Relaxed structures: Pm-3m TiTc(100) on P63/mmc AuSn(10-11)

3 cells of TiTc(100) on 1 of AuSn(10-11), with [011] along [1-210]; the film is strained by +2.7% and −0.8% in the plane and −0.5% along its normal. The learned potential PET-MAD placed the film on the substrate, for up to three pairs of terminations. DFT then relaxed up to 6 Å on each side of the interface, with the rest of the substrate held and the rest of the film rigid, and the same atoms of each slab alone.

The interface (8 Au, 8 Sn, 12 Tc and 12 Ti atoms), relaxed in r2SCAN+rVV10:
40
Lattice="4.3343 0 0 -2.1671 6.7296 0 0 0 35.84" pbc="T T F"
Au -0.002 5.425 6.638
Sn 2.167 1.193 7.431
Au 0 2.871 7.746
Sn 2.166 4.655 8.082
Au -0.004 0.54 9.334
Sn 0.001 3.048 10.662
Au 2.167 4.888 10.88
Sn 2.166 0.018 11.112
Au 2.167 2.542 12.436
Sn 2.15 5.188 13.652
Au 2.143 0.268 14.097
Sn -0.014 2.041 14.17
Au -0.01 4.551 15.377
Sn 2.156 0.296 17.035
Au -0.008 2.28 16.982
Sn 2.162 4.507 17.175
Tc -0.008 0.159 18.756
Tc 2.16 2.352 18.843
Tc -0.005 4.63 18.766
Ti 2.158 0.122 20.254
Ti -0.006 2.374 20.271
Ti 2.161 4.607 20.262
Tc -0.01 0.126 21.788
Tc 2.161 2.365 21.782
Tc -0.004 4.611 21.787
Ti 2.163 0.128 23.305
Ti -0.006 2.371 23.323
Ti 2.162 4.612 23.306
Tc -0.005 0.127 24.859
Tc 2.162 2.37 24.859
Tc -0.005 4.614 24.859
Ti 2.163 0.128 26.339
Ti -0.004 2.371 26.339
Ti 2.163 4.614 26.339
Tc -0.004 0.126 27.979
Tc 2.163 2.369 27.979
Tc -0.004 4.612 27.979
Ti 2.165 0.123 29.25
Ti -0.002 2.366 29.25
Ti 2.165 4.609 29.25

The strained slab of Pm-3m TiTc(100) alone (12 Tc and 12 Ti atoms), relaxed in r2SCAN+rVV10:
24
Lattice="4.3343 0 0 -2.1671 6.7296 0 0 0 24" pbc="T T F"
Tc 0 0.116 6.802
Tc 2.47 1.885 6.764
Tc -0.303 5.076 6.765
Ti 0.017 2.356 8.258
Ti 2.15 4.607 8.259
Ti 2.167 0.116 8.427
Tc 0 0.117 9.843
Tc 2.192 2.359 9.761
Tc -0.025 4.604 9.762
Ti 0.006 2.37 11.324
Ti 2.161 4.593 11.325
Ti 2.167 0.117 11.366
Tc 0 0.117 12.88
Tc 2.167 2.36 12.88
Tc 0 4.603 12.88
Ti 2.168 0.117 14.359
Ti 0.001 2.36 14.359
Ti 2.168 4.604 14.359
Tc 0.001 0.116 15.999
Tc 2.168 2.359 15.999
Tc 0.001 4.602 15.999
Ti 2.171 0.112 17.27
Ti 0.004 2.356 17.27
Ti 2.171 4.599 17.27

The interface (8 Au, 8 Sn, 12 Tc and 12 Ti atoms), relaxed in r2SCAN+rVV10:
40
Lattice="4.3343 0 0 -2.1671 6.7296 0 0 0 35.84" pbc="T T F"
Au -0.002 5.425 6.554
Sn 2.167 1.193 7.347
Au 0 2.871 7.662
Sn 2.166 4.655 7.997
Au -0.004 0.54 9.25
Sn 0.001 3.048 10.578
Au 2.167 4.888 10.795
Sn 2.166 0.018 11.028
Au 2.167 2.542 12.351
Sn 2.16 5.155 13.563
Au 2.154 0.255 13.957
Sn -0.009 2.038 14.16
Au 0.003 4.534 15.318
Sn 2.161 0.402 16.806
Sn 2.167 4.635 17.046
Au -0.006 2.383 17.211
Ti -0.003 0.211 18.904
Ti -0.002 4.707 18.898
Ti 2.165 2.406 18.961
Tc 2.164 0.185 20.289
Tc -0.002 2.437 20.309
Tc 2.165 4.671 20.262
Ti -0.003 0.186 21.89
Ti 2.164 2.429 21.896
Ti -0.003 4.667 21.883
Tc 2.165 0.181 23.394
Tc -0.004 2.426 23.403
Tc 2.163 4.671 23.386
Ti -0.004 0.183 24.921
Ti 2.163 2.426 24.921
Ti -0.004 4.67 24.921
Tc 2.167 0.185 26.48
Tc 0 2.428 26.48
Tc 2.167 4.672 26.48
Ti 0.001 0.186 28.019
Ti 2.168 2.43 28.019
Ti 0.001 4.673 28.019
Tc 2.167 0.19 29.332
Tc 0 2.433 29.332
Tc 2.167 4.676 29.332

The strained slab of Pm-3m TiTc(100) alone (12 Tc and 12 Ti atoms), relaxed in r2SCAN+rVV10:
24
Lattice="4.3343 0 0 -2.1671 6.7296 0 0 0 24" pbc="T T F"
Ti -0.006 0.18 6.787
Ti 2.161 2.424 6.787
Ti -0.006 4.667 6.787
Tc 2.159 0.182 8.095
Tc -0.008 2.425 8.095
Tc 2.159 4.668 8.095
Ti -0.008 0.182 9.736
Ti 2.159 2.425 9.736
Ti -0.008 4.669 9.736
Tc 2.158 0.183 11.232
Tc -0.009 2.426 11.232
Tc 2.158 4.669 11.232
Ti -0.01 0.183 12.757
Ti 2.157 2.426 12.757
Ti -0.01 4.669 12.757
Tc 2.161 0.185 14.316
Tc -0.006 2.428 14.316
Tc 2.161 4.671 14.316
Ti -0.004 0.186 15.855
Ti 2.163 2.429 15.855
Ti -0.004 4.673 15.855
Tc 2.162 0.189 17.168
Tc -0.005 2.433 17.168
Tc 2.162 4.676 17.168

The interface (8 Au, 8 Sn, 12 Tc and 12 Ti atoms), relaxed in r2SCAN+rVV10:
40
Lattice="4.3343 0 0 -2.1671 6.7296 0 0 0 35.84" pbc="T T F"
Sn 2.171 1.294 6.502
Au 0.009 3.176 6.81
Sn 2.177 4.809 6.88
Au 0.001 0.571 8.227
Sn 0.002 3.061 9.608
Au 2.168 4.897 9.791
Sn 2.17 0.035 10.001
Au 2.167 2.542 11.376
Sn 2.166 5.036 12.714
Au 2.128 0.148 12.806
Sn -0.039 2.022 13.233
Au 0.011 4.394 14.564
Sn 2.41 0.359 15.494
Au 3.083 2.432 17.084
Au -1.851 6.601 17.092
Sn 0.844 4.307 17.189
Tc 2.556 0.147 18.817
Tc 0.87 1.985 18.873
Tc -1.353 4.484 18.923
Ti 2.915 2.243 20.44
Ti 0.718 4.457 20.367
Ti -1.54 6.673 20.466
Tc 0.721 2.205 21.904
Tc 2.879 4.45 21.907
Tc 0.669 6.7 21.907
Ti 0.701 4.447 23.436
Ti 2.872 2.204 23.455
Ti -1.477 6.691 23.458
Tc 0.701 2.203 24.994
Tc 2.868 4.446 24.994
Tc 0.701 6.689 24.994
Ti 2.869 2.203 26.474
Ti 0.702 4.446 26.474
Ti -1.465 6.689 26.474
Tc 0.702 2.201 28.113
Tc 2.869 4.445 28.113
Tc 0.702 6.688 28.113
Ti 2.872 2.198 29.385
Ti 0.704 4.442 29.385
Ti -1.463 6.685 29.385
